Relaxed surfaces of InSi17Ta35C18Ti (P3m1)

Miller indices refer to the conventional cell with roughly a = 9.6 Å, c = 12.4 Å. A slab's termination, or an adsorbate's site, needn't be the most stable one. Unless it was free, the lattice is the bulk crystal's, which may come from another functional.

A (10-10) slab (36 C, 2 In, 34 Si, 70 Ta and 2 Ti atoms), relaxed in r2SCAN with the first 78 atoms held:
144
Lattice="9.6187 0 0 0 12.3922 0 0 0 32.4823" pbc="T T F"
C 1.6 3.082 12.08
C 4.809 3.143 12.057
C 8.019 3.082 12.08
C 1.6 9.309 12.079
C 4.809 9.251 12.053
C 8.018 9.309 12.079
Si 0 0 13.003
Si 3.278 0.002 13.006
Si 6.341 0.002 13.006
Ta 0 4.26 13.003
Ta 3.186 4.321 12.999
Ta 6.432 4.321 12.999
Ta 0 8.136 13.003
Ta 3.189 8.069 12.996
Ta 6.429 8.069 12.996
Ta 1.622 1.883 13.94
Ta 7.996 1.883 13.94
Ta 4.809 2.022 13.884
Si 1.57 6.195 13.91
Si 4.809 6.189 13.937
Si 8.048 6.195 13.91
Ta 4.809 10.378 13.873
Ta 1.624 10.512 13.941
Ta 7.995 10.512 13.941
C 3.196 9.252 14.848
C 6.423 9.252 14.848
C 0 3.082 14.851
C 3.213 3.154 14.858
C 6.406 3.154 14.858
C 0 9.309 14.851
Si 1.641 0.002 15.841
In 4.809 0.001 15.78
Si 7.978 0.002 15.841
Ta 1.59 4.321 15.765
Ti 4.809 4.321 15.78
Ta 8.029 4.321 15.765
Ta 1.588 8.069 15.769
Ta 4.809 8.06 15.78
Ta 8.03 8.069 15.769
Ta 0 1.907 16.708
Ta 3.167 2.022 16.728
Ta 6.452 2.022 16.728
Si 0 6.195 16.702
Si 3.213 6.189 16.702
Si 6.405 6.189 16.702
Ta 3.158 10.378 16.733
Ta 6.461 10.378 16.733
Ta 0 10.485 16.707
C 1.585 3.143 17.641
C 8.033 3.143 17.641
C 4.809 3.154 17.624
C 1.582 9.251 17.644
C 4.809 9.252 17.644
C 8.037 9.251 17.644
Si 3.173 0.002 18.494
Si 6.446 0.002 18.494
Si 0 0.004 18.557
Ta 0 4.315 18.557
Ta 3.213 4.321 18.576
Ta 6.406 4.321 18.576
Ta 0 8.079 18.557
Ta 3.208 8.069 18.575
Ta 6.41 8.069 18.575
Ta 1.601 1.907 19.481
Ta 4.809 1.883 19.46
Ta 8.018 1.907 19.481
Si 1.606 6.195 19.484
Si 4.809 6.195 19.52
Si 8.013 6.195 19.484
Ta 1.602 10.485 19.481
Ta 4.809 10.512 19.459
Ta 8.017 10.485 19.481
C 0 3.143 20.387
C 3.209 3.082 20.41
C 6.409 3.082 20.41
C 0 9.251 20.383
C 3.209 9.309 20.409
C 6.41 9.309 20.409
In 0 0.001 7.002
Si 3.112 0.001 7.533
Si 6.507 0.001 7.533
Ta 4.809 1.783 8.547
Ta 1.621 1.898 8.523
Ta 7.998 1.898 8.523
Ta 1.62 10.496 8.523
Ta 7.999 10.496 8.523
Ta 4.809 10.611 8.547
C 3.208 3.121 9.223
C 6.411 3.121 9.223
C 0 9.265 9.248
C 3.208 9.272 9.221
C 6.411 9.272 9.221
C 0 3.128 9.25
Si 1.634 0.001 10.201
Si 7.985 0.001 10.201
Ta 4.809 4.2 10.232
Ta 4.809 8.194 10.228
Si 4.809 0.001 10.301
Ta 1.598 4.213 10.268
Ta 8.021 4.213 10.268
Ta 1.598 8.18 10.266
Ta 8.021 8.18 10.266
Si 0 6.196 11.019
Si 3.218 6.196 10.987
Si 6.401 6.196 10.987
Ta 0 1.831 11.166
Ta 3.21 1.865 11.189
Ta 6.408 1.865 11.189
Ta 3.209 10.528 11.187
Ta 6.41 10.528 11.187
Ta 0 10.563 11.164
Ta 1.606 4.341 21.307
Ta 4.809 4.319 21.307
Ta 8.013 4.341 21.307
Ta 1.601 8.048 21.307
Ta 8.017 8.048 21.307
Ta 4.809 8.072 21.3
Si 1.599 0.001 21.466
Si 8.02 0.001 21.466
Si 4.809 12.391 21.468
Ta 0 1.998 22.208
Ta 3.207 1.979 22.226
Ta 6.411 1.979 22.226
Si 3.211 6.196 22.214
Si 6.407 6.196 22.214
Ta 0 10.399 22.202
Ta 3.208 10.408 22.229
Ta 6.41 10.408 22.229
Si 0 6.197 22.273
C 1.6 3.074 23.224
C 8.018 3.074 23.224
C 1.609 9.328 23.242
C 4.809 9.316 23.25
C 8.01 9.328 23.242
C 4.809 3.065 23.253
Ta 3.204 4.36 23.937
Ta 6.414 4.36 23.937
Ta 3.205 8.024 23.94
Ta 6.414 8.024 23.94
Ti 0 4.285 23.954
Ta 0 8.072 23.956
Si 1.535 6.177 24.881
Si 4.809 6.194 24.95
Si 8.084 6.177 24.881

A (10-10) slab (36 C, 2 In, 34 Si, 70 Ta and 2 Ti atoms), relaxed in r2SCAN with the first 78 atoms held:
144
Lattice="9.6187 0 0 0 12.3922 0 0 0 32.5864" pbc="T T F"
C 0 3.082 12.137
C 3.213 3.154 12.144
C 6.406 3.154 12.144
C 0 9.309 12.138
C 3.196 9.252 12.135
C 6.423 9.252 12.135
Si 1.641 0.002 13.127
In 4.809 0.001 13.066
Si 7.978 0.002 13.127
Ta 1.59 4.321 13.051
Ti 4.809 4.321 13.066
Ta 8.029 4.321 13.051
Ta 1.588 8.069 13.055
Ta 4.809 8.06 13.066
Ta 8.03 8.069 13.055
Ta 0 1.907 13.995
Ta 3.167 2.022 14.015
Ta 6.452 2.022 14.015
Si 0 6.195 13.989
Si 3.213 6.189 13.988
Si 6.405 6.189 13.988
Ta 3.158 10.378 14.02
Ta 6.461 10.378 14.02
Ta 0 10.485 13.994
C 1.585 3.143 14.928
C 8.033 3.143 14.928
C 4.809 3.154 14.91
C 1.582 9.251 14.93
C 4.809 9.252 14.93
C 8.037 9.251 14.93
Si 0 0.004 15.843
Si 3.173 0.002 15.78
Si 6.446 0.002 15.78
Ta 0 4.315 15.843
Ta 0 8.079 15.843
Ta 3.213 4.321 15.862
Ta 6.406 4.321 15.862
Ta 3.208 8.069 15.861
Ta 6.41 8.069 15.861
Ta 4.809 1.883 16.746
Ta 4.809 10.512 16.745
Ta 1.601 1.907 16.767
Ta 8.018 1.907 16.767
Si 1.606 6.195 16.77
Si 4.809 6.195 16.806
Si 8.013 6.195 16.77
Ta 1.602 10.485 16.768
Ta 8.017 10.485 16.768
C 0 3.143 17.673
C 3.209 3.082 17.696
C 6.409 3.082 17.696
C 0 9.251 17.669
C 3.209 9.309 17.696
C 6.41 9.309 17.696
Si 1.532 0.002 18.622
Si 4.809 0 18.62
Si 8.087 0.002 18.622
Ta 1.623 4.321 18.616
Ta 4.809 4.26 18.62
Ta 7.996 4.321 18.616
Ta 1.62 8.069 18.612
Ta 4.809 8.136 18.62
Ta 7.999 8.069 18.612
Ta 0 2.022 19.5
Si 3.239 6.195 19.526
Si 6.38 6.195 19.526
Ta 0 10.378 19.489
Ta 3.187 1.883 19.556
Ta 6.432 1.883 19.556
Si 0 6.189 19.553
Ta 3.186 10.512 19.557
Ta 6.433 10.512 19.557
C 4.809 3.082 20.467
C 1.597 3.154 20.474
C 8.022 3.154 20.474
C 1.614 9.252 20.465
C 4.809 9.309 20.468
C 8.005 9.252 20.465
Si 1.669 0.004 7.565
Si 4.809 0.004 7.6
Si 7.95 0.004 7.565
Ta 0 1.755 8.601
Ta 3.221 1.849 8.599
Ta 6.398 1.849 8.599
Ta 3.221 10.548 8.591
Ta 6.397 10.548 8.591
Ta 0 10.643 8.597
C 4.809 3.186 9.236
C 4.809 9.208 9.218
C 1.592 3.074 9.311
C 8.027 3.074 9.311
C 1.591 9.326 9.311
C 8.028 9.326 9.311
Si 3.282 0.001 10.335
Si 6.337 0.001 10.335
Ta 0 4.157 10.306
Ta 3.189 4.235 10.299
Ta 6.43 4.235 10.299
Ta 0 8.239 10.304
Ta 3.189 8.162 10.288
Ta 6.43 8.162 10.288
Si 0 0 10.387
Si 1.557 6.197 11.021
Si 4.809 6.199 11.049
Si 8.062 6.197 11.021
Ta 4.809 2.005 11.184
Ta 4.809 10.395 11.17
Ta 1.629 1.845 11.275
Ta 7.989 1.845 11.275
Ta 1.629 10.552 11.274
Ta 7.989 10.552 11.274
Ti 0 4.373 21.347
Ta 3.223 4.358 21.346
Ta 6.396 4.358 21.346
Ta 0 8.015 21.346
Ta 3.223 8.031 21.349
Ta 6.396 8.031 21.349
In 0 12.391 21.604
Si 3.131 0 21.684
Si 6.487 0 21.684
Si 1.594 6.188 22.242
Si 8.025 6.188 22.242
Ta 4.809 2.012 22.32
Ta 1.629 2.136 22.33
Ta 7.99 2.136 22.33
Si 4.809 6.197 22.297
Ta 1.637 10.26 22.34
Ta 7.982 10.26 22.34
Ta 4.809 10.378 22.32
C 0 3.221 23.3
C 3.214 3.163 23.341
C 6.404 3.163 23.341
C 0 9.185 23.328
C 3.218 9.228 23.348
C 6.4 9.228 23.348
Ta 4.809 4.401 24.051
Ta 1.61 4.468 24.058
Ta 8.009 4.468 24.058
Ta 1.615 7.919 24.058
Ta 8.004 7.919 24.058
Ta 4.809 7.991 24.055
Si 0 6.194 25.193
Si 3.262 6.193 25.178
Si 6.356 6.193 25.178
